Relaxed structures: Cmcm NbB(001) on C2/m BiSe2(10-1)

8 cells of NbB(001) on 2 of BiSe2(10-1), with [010] along [010]; the film is strained by +2.2% and −4.6% in the plane and +0.5% along its normal. The learned potential PET-MAD placed the film on the substrate, for up to three pairs of terminations. DFT then relaxed up to 6 Å on each side of the interface, with the rest of the substrate held and the rest of the film rigid, and the same atoms of each slab alone.

The interface (64 B, 32 Bi, 64 Nb and 64 Se atoms), relaxed in r2SCAN+rVV10:
224
Lattice="8.3243 0 0 0 13.4542 0 0 0 50.4" pbc="T T F"
Se 4.155 5.609 7.067
Se 8.317 5.609 7.067
Bi 0.011 1.251 7.449
Bi 4.173 1.251 7.449
Se 4.151 12.259 8.08
Se 8.313 12.259 8.08
Bi 2.064 6.585 8.626
Bi 6.227 6.585 8.626
Se 4.159 8.804 8.596
Se 8.321 8.804 8.596
Se 2.091 1.563 9.307
Se 6.253 1.563 9.307
Se 2.083 3.751 10.17
Se 6.246 3.751 10.17
Se 0.003 9.661 10.805
Se 4.165 9.661 10.805
Bi 2.079 11.797 10.873
Bi 6.241 11.797 10.873
Se 0.001 6.314 11.336
Se 4.163 6.314 11.336
Se 0.001 0.224 11.893
Se 4.163 0.224 11.893
Bi 0 3.767 12.272
Bi 4.162 3.767 12.272
Bi 2.081 7.381 13.141
Bi 6.243 7.381 13.141
Se 2.081 10.905 13.52
Se 6.243 10.905 13.52
Se 2.081 4.823 14.092
Se 6.243 4.823 14.092
Bi 0 12.743 14.45
Bi 4.162 12.743 14.45
Se 2.081 1.449 14.563
Se 6.243 1.449 14.563
Se 0 7.417 15.231
Se 4.162 7.417 15.231
Se 0 9.574 16.187
Se 4.162 9.574 16.187
Se 2.081 2.087 16.854
Se 6.243 2.087 16.854
Bi 0 4.247 16.968
Bi 4.162 4.247 16.968
Se 2.081 12.167 17.325
Se 6.243 12.167 17.325
Se 2.081 6.086 17.898
Se 6.243 6.086 17.898
Bi 2.081 9.61 18.277
Bi 6.243 9.61 18.277
Bi 0 13.224 19.145
Bi 4.162 13.224 19.145
Se 0 3.294 19.524
Se 4.162 3.294 19.524
Se 0 10.666 20.097
Se 4.162 10.666 20.097
Bi 2.081 5.132 20.454
Bi 6.243 5.132 20.454
Se 0 7.292 20.568
Se 4.162 7.292 20.568
Se 2.081 13.26 21.235
Se 6.243 13.26 21.235
Se 2.081 1.963 22.191
Se 6.243 1.963 22.191
Se 0 7.931 22.859
Se 4.162 7.931 22.859
Bi 2.081 10.09 22.972
Bi 6.243 10.09 22.972
Se 0 4.556 23.33
Se 4.162 4.556 23.33
Se 0 11.929 23.902
Se 4.162 11.929 23.902
Bi 0 1.998 24.281
Bi 4.162 1.998 24.281
Bi 2.018 6.074 24.949
Bi 6.213 5.879 24.958
Se 2.115 9.086 25.501
Se 6.243 9.138 25.504
Se 2.076 3.284 26.02
Se 6.261 3.227 26.097
Bi 4.236 11.238 26.526
Bi 8.316 11.262 26.525
Se 2.095 13.14 26.929
Se 4.093 5.808 26.967
Se 0.001 6.449 26.979
Se 6.28 13.063 27.003
Bi 0.041 3.851 27.736
Se 4.388 7.765 28.238
Bi 1.727 8.306 29.739
Bi 1.629 1.336 29.786
Se 3.483 3.524 30.026
Se 7.261 1.954 30.075
Bi 5.625 6.011 30.12
Se 7.324 8.763 30.051
Se 3.637 10.264 30.052
Se 0.454 11.93 30.45
Se 4.631 0.113 30.457
Se 0.572 5.247 30.494
Nb 7.845 0.237 32.134
Nb 3.674 1.924 32.148
Nb 7.815 6.994 32.125
Nb 7.827 3.448 32.155
Nb 3.654 5.1 32.189
Nb 3.673 8.661 32.17
Nb 7.818 10.178 32.161
Nb 3.699 11.871 32.173
B 5.325 6.919 32.347
B 1.247 11.92 32.346
B 5.389 0.186 32.355
B 1.248 1.832 32.383
B 5.377 3.53 32.435
B 1.226 5.204 32.398
B 1.262 8.566 32.377
B 5.385 10.251 32.458
Nb 1.921 0.158 33.816
B 4.316 0.168 33.804
B 0.167 1.836 33.814
Nb 6.061 1.86 33.82
Nb 1.895 3.51 33.829
B 0.144 5.216 33.804
Nb 6.069 5.216 33.791
Nb 1.913 6.897 33.828
B 4.298 6.883 33.789
B 0.171 8.572 33.815
Nb 6.056 8.563 33.822
Nb 1.905 10.241 33.82
B 0.158 11.934 33.793
Nb 6.081 11.93 33.807
B 4.32 3.526 33.85
B 4.319 10.249 33.853
B 5.357 0.156 35.407
Nb 7.811 0.163 35.382
B 1.195 1.836 35.429
Nb 3.651 1.841 35.4
B 5.353 3.533 35.44
Nb 7.811 3.524 35.398
B 1.186 5.205 35.412
Nb 3.648 5.205 35.401
B 5.355 6.879 35.417
Nb 7.809 6.89 35.387
B 1.195 8.566 35.429
Nb 3.65 8.559 35.403
B 5.352 10.247 35.443
Nb 7.812 10.25 35.394
B 1.19 11.931 35.402
Nb 3.649 11.929 35.395
Nb 1.895 0.156 36.999
B 4.341 0.158 36.992
B 0.179 1.838 36.996
Nb 6.059 1.839 36.996
Nb 1.894 3.521 37.001
B 4.341 3.522 37.004
B 0.176 5.205 36.988
Nb 6.061 5.206 36.998
Nb 1.895 6.885 37.003
B 4.342 6.883 36.993
B 0.181 8.568 36.997
Nb 6.06 8.565 37.002
B 4.341 10.249 37.003
Nb 1.895 10.251 36.999
B 0.177 11.931 36.987
Nb 6.062 11.932 36.998
B 5.352 0.161 38.583
Nb 7.799 0.157 38.583
B 1.19 1.843 38.583
Nb 3.636 1.839 38.583
B 5.352 3.525 38.583
Nb 7.799 3.521 38.583
B 1.19 5.206 38.583
Nb 3.636 5.202 38.583
B 5.352 6.888 38.583
Nb 7.799 6.884 38.583
B 1.19 8.57 38.583
Nb 3.636 8.566 38.583
Nb 7.799 10.248 38.583
B 5.352 10.252 38.583
B 1.19 11.933 38.583
Nb 3.636 11.929 38.583
Nb 1.886 0.158 40.182
B 4.338 0.157 40.156
B 0.176 1.839 40.156
Nb 6.048 1.839 40.182
Nb 1.886 3.521 40.182
B 4.338 3.521 40.156
B 0.176 5.202 40.156
Nb 6.048 5.203 40.182
Nb 1.886 6.885 40.182
B 4.338 6.884 40.156
B 0.176 8.566 40.156
Nb 6.048 8.566 40.182
Nb 1.886 10.248 40.182
B 4.338 10.248 40.156
B 0.176 11.929 40.156
Nb 6.048 11.93 40.182
B 5.366 0.157 41.745
B 1.204 1.839 41.745
B 5.366 3.521 41.745
B 1.204 5.202 41.745
B 5.366 6.884 41.745
B 1.204 8.566 41.745
B 5.366 10.248 41.745
B 1.204 11.93 41.745
Nb 7.786 0.156 41.799
Nb 3.623 1.838 41.799
Nb 7.786 3.52 41.799
Nb 3.623 5.202 41.799
Nb 7.786 6.883 41.799
Nb 3.623 8.565 41.799
Nb 7.786 10.247 41.799
Nb 3.623 11.929 41.799
B 4.405 0.158 43.233
B 0.243 1.839 43.233
B 4.405 3.521 43.233
B 0.243 5.203 43.233
B 4.405 6.885 43.233
B 0.243 8.566 43.233
B 4.405 10.248 43.233
B 0.243 11.93 43.233
Nb 1.827 0.157 43.333
Nb 5.989 1.839 43.333
Nb 1.827 3.521 43.333
Nb 5.989 5.203 43.333
Nb 1.827 6.885 43.333
Nb 5.989 8.566 43.333
Nb 1.827 10.248 43.333
Nb 5.989 11.93 43.333

The strained slab of Cmcm NbB(001) alone (64 B and 64 Nb atoms), relaxed in r2SCAN+rVV10:
128
Lattice="8.3243 0 0 0 13.4542 0 0 0 25.6" pbc="T T F"
Nb 7.851 0.155 7.288
Nb 3.689 1.837 7.288
Nb 7.851 3.518 7.288
Nb 3.689 5.2 7.288
Nb 7.851 6.882 7.288
Nb 3.689 8.564 7.288
Nb 7.851 10.245 7.288
Nb 3.689 11.927 7.288
B 5.303 0.155 7.366
B 1.141 1.837 7.366
B 5.303 3.518 7.366
B 1.141 5.2 7.366
B 5.303 6.882 7.366
B 1.141 8.564 7.366
B 5.303 10.246 7.366
B 1.141 11.927 7.366
Nb 1.916 0.155 8.794
B 4.328 0.155 8.848
B 0.166 1.837 8.848
Nb 6.079 1.837 8.794
Nb 1.916 3.518 8.794
B 4.328 3.518 8.848
B 0.166 5.2 8.848
Nb 6.079 5.2 8.794
Nb 1.916 6.882 8.794
B 4.328 6.882 8.848
B 0.166 8.564 8.848
Nb 6.079 8.564 8.794
Nb 1.916 10.246 8.794
B 4.328 10.245 8.848
B 0.166 11.927 8.848
Nb 6.079 11.927 8.794
B 5.364 0.155 10.435
Nb 7.822 0.155 10.412
B 1.202 1.837 10.435
Nb 3.66 1.837 10.412
B 5.364 3.518 10.435
Nb 7.822 3.518 10.412
B 1.202 5.2 10.435
Nb 3.66 5.2 10.412
B 5.364 6.882 10.435
Nb 7.822 6.882 10.412
B 1.202 8.564 10.435
Nb 3.66 8.564 10.412
B 5.364 10.246 10.435
Nb 7.822 10.245 10.412
B 1.202 11.927 10.435
Nb 3.66 11.927 10.412
Nb 1.906 0.155 12.008
B 4.353 0.155 12.015
B 0.191 1.836 12.015
Nb 6.069 1.837 12.008
Nb 1.906 3.519 12.008
B 4.353 3.518 12.015
B 0.191 5.2 12.015
Nb 6.069 5.2 12.008
Nb 1.906 6.882 12.008
B 4.353 6.882 12.015
B 0.191 8.563 12.015
Nb 6.069 8.564 12.008
Nb 1.906 10.246 12.008
B 4.353 10.245 12.015
B 0.191 11.927 12.015
Nb 6.069 11.928 12.008
B 5.358 0.157 13.594
Nb 7.805 0.153 13.594
B 1.195 1.839 13.594
Nb 3.642 1.835 13.594
B 5.358 3.521 13.594
Nb 7.805 3.517 13.594
B 1.195 5.203 13.594
Nb 3.642 5.199 13.594
B 5.358 6.884 13.594
Nb 7.805 6.88 13.594
B 1.195 8.566 13.594
Nb 3.642 8.562 13.594
B 5.358 10.248 13.594
Nb 7.805 10.244 13.594
B 1.195 11.93 13.594
Nb 3.642 11.926 13.594
Nb 1.892 0.154 15.193
B 4.344 0.153 15.167
B 0.182 1.835 15.167
Nb 6.054 1.836 15.193
Nb 1.892 3.518 15.193
B 4.344 3.517 15.167
B 0.182 5.199 15.167
Nb 6.054 5.199 15.193
Nb 1.892 6.881 15.193
B 4.344 6.88 15.167
B 0.182 8.562 15.167
Nb 6.054 8.563 15.193
Nb 1.892 10.245 15.193
B 4.344 10.244 15.167
B 0.182 11.926 15.167
Nb 6.054 11.926 15.193
B 5.372 0.153 16.756
Nb 7.792 0.153 16.81
B 1.21 1.835 16.756
Nb 3.629 1.835 16.81
B 5.372 3.517 16.756
Nb 7.792 3.516 16.81
B 1.21 5.199 16.756
Nb 3.629 5.198 16.81
B 5.372 6.88 16.756
Nb 7.792 6.88 16.81
B 1.21 8.562 16.756
Nb 3.629 8.562 16.81
B 5.372 10.244 16.756
Nb 7.792 10.243 16.81
B 1.21 11.926 16.756
Nb 3.629 11.925 16.81
B 4.411 0.154 18.244
B 0.249 1.836 18.244
B 4.411 3.517 18.244
B 0.249 5.199 18.244
B 4.411 6.881 18.244
B 0.249 8.563 18.244
B 4.411 10.245 18.244
B 0.249 11.926 18.244
Nb 1.833 0.154 18.345
Nb 5.995 1.835 18.345
Nb 1.833 3.517 18.345
Nb 5.995 5.199 18.345
Nb 1.833 6.881 18.345
Nb 5.995 8.563 18.345
Nb 1.833 10.244 18.345
Nb 5.995 11.926 18.345
